Relaxed structures: Pm-3m ZrIr3(100) on I4/mmm Sr3Ti2O7(001)

1 cell of ZrIr3(100) on 1 of Sr3Ti2O7(001), with [001] along [010]; the film is strained by −1.2% and −1.2% in the plane and +1.0% along its normal. The learned potential PET-MAD placed the film on the substrate, for up to three pairs of terminations. DFT then relaxed up to 6 Å on each side of the interface, with the rest of the substrate held and the rest of the film rigid, and the same atoms of each slab alone.

The interface (9 Ir, 14 O, 6 Sr, 4 Ti and 3 Zr atoms), relaxed in r2SCAN+rVV10:
36
Lattice="3.896 0 0 0 3.896 0 0 0 44.8" pbc="T T F"
O 3.892 3.893 7.23
Sr 1.956 1.951 7.43
Ti 0.005 0.002 9.139
O 3.895 1.946 9.179
O 1.947 3.894 9.179
O 3.894 3.894 11.146
Sr 1.953 1.949 11.161
Ti 0 0 13.116
O 1.948 0 13.086
O 0 1.948 13.086
Sr 1.948 1.948 14.884
O 0 0 15.072
O 1.948 1.948 17.359
Sr 0 0 17.547
O 1.948 0 19.345
O 0 1.948 19.345
Ti 1.948 1.948 19.316
Sr 0.001 0.001 21.286
O 1.949 1.949 21.312
O 1.95 0.001 23.249
O 0.002 1.95 23.249
Ti 1.95 1.95 23.233
Sr 0.002 0.002 24.998
O 1.951 1.95 25.296
Zr 1.952 1.951 27.396
Ir 0.004 0.003 28.016
Ir 1.952 0.004 29.744
Ir 0.004 1.951 29.744
Zr 1.952 1.952 31.741
Ir 0.004 0.004 31.8
Ir 0.004 1.951 33.75
Ir 1.953 0.004 33.751
Zr 1.953 1.954 35.723
Ir 0.004 0.004 35.762
Ir 1.954 0.005 37.636
Ir 0.007 1.949 37.636

The strained slab of Pm-3m ZrIr3(100) alone (9 Ir and 3 Zr atoms), relaxed in r2SCAN+rVV10:
12
Lattice="3.896 0 0 0 3.896 0 0 0 23.04" pbc="T T F"
Zr 1.955 1.959 6.646
Ir 0.007 0.007 6.668
Ir 1.955 0.009 8.573
Ir 0.007 1.957 8.573
Ir 0.008 0.009 10.578
Zr 1.956 1.957 10.582
Ir 1.956 0.01 12.557
Ir 0.007 1.957 12.557
Zr 1.956 1.959 14.53
Ir 0.007 0.01 14.569
Ir 1.957 0.01 16.443
Ir 0.009 1.955 16.443

The interface (9 Ir, 14 O, 6 Sr, 4 Ti and 3 Zr atoms), relaxed in r2SCAN+rVV10:
36
Lattice="3.896 0 0 0 3.896 0 0 0 44.8" pbc="T T F"
O 3.892 3.893 7.296
Sr 1.956 1.951 7.497
Ti 0.005 0.002 9.206
O 3.895 1.946 9.245
O 1.947 3.894 9.245
Sr 1.953 1.949 11.228
O 3.894 3.894 11.213
Ti 0 0 13.182
O 1.948 0 13.153
O 0 1.948 13.153
Sr 1.948 1.948 14.95
O 0 0 15.139
O 1.948 1.948 17.425
Sr 0 0 17.614
O 1.948 0 19.412
O 0 1.948 19.412
Ti 1.948 1.948 19.382
Sr 3.896 0 21.346
O 1.948 1.948 21.355
O 1.947 0.001 23.284
O 0 1.948 23.286
Ti 1.947 1.948 23.326
Sr 3.894 0 25.018
O 1.95 1.949 25.286
Ir 1.957 1.952 27.521
Ir 0.014 0.003 27.829
Ir 1.961 0.003 29.642
Zr 0.012 1.951 29.677
Ir 1.96 1.951 31.645
Ir 0.012 0.003 31.654
Zr 0.011 1.952 33.613
Ir 1.96 0.003 33.652
Ir 0.017 0.001 35.638
Ir 1.963 1.951 35.638
Ir 1.965 0 37.555
Zr 0.017 1.951 37.614

The strained slab of Pm-3m ZrIr3(100) alone (9 Ir and 3 Zr atoms), relaxed in r2SCAN+rVV10:
12
Lattice="3.896 0 0 0 3.896 0 0 0 23.04" pbc="T T F"
Ir 0.012 0.008 6.549
Ir 1.958 1.951 6.549
Ir 1.959 0.006 8.479
Zr 0.01 1.955 8.496
Ir 0.011 0.006 10.484
Ir 1.958 1.954 10.484
Zr 0.01 1.955 12.442
Ir 1.959 0.006 12.482
Ir 0.015 0.004 14.468
Ir 1.961 1.954 14.468
Ir 1.964 0.003 16.384
Zr 0.015 1.954 16.444
